Relaxed structures from a DFT study of gaseous ZnHMe; name: hydrido(methyl)zinc

They can include metastable forms and fragments. An ion may have rearranged or come apart. Learned potentials proposed many of the starting structures.

The cation of ZnHMe (1 C, 4 H and 1 Zn atoms, charge +1, doublet), relaxed in ωB97X-D3(BJ):
6
pbc="F F F"
Zn -0.611 -0.221 1.099
H -1.344 -0.488 2.418
C 0.436 0.158 -0.785
H -0.311 -0.263 -1.457
H 1.332 -0.428 -0.578
H 0.498 1.242 -0.697
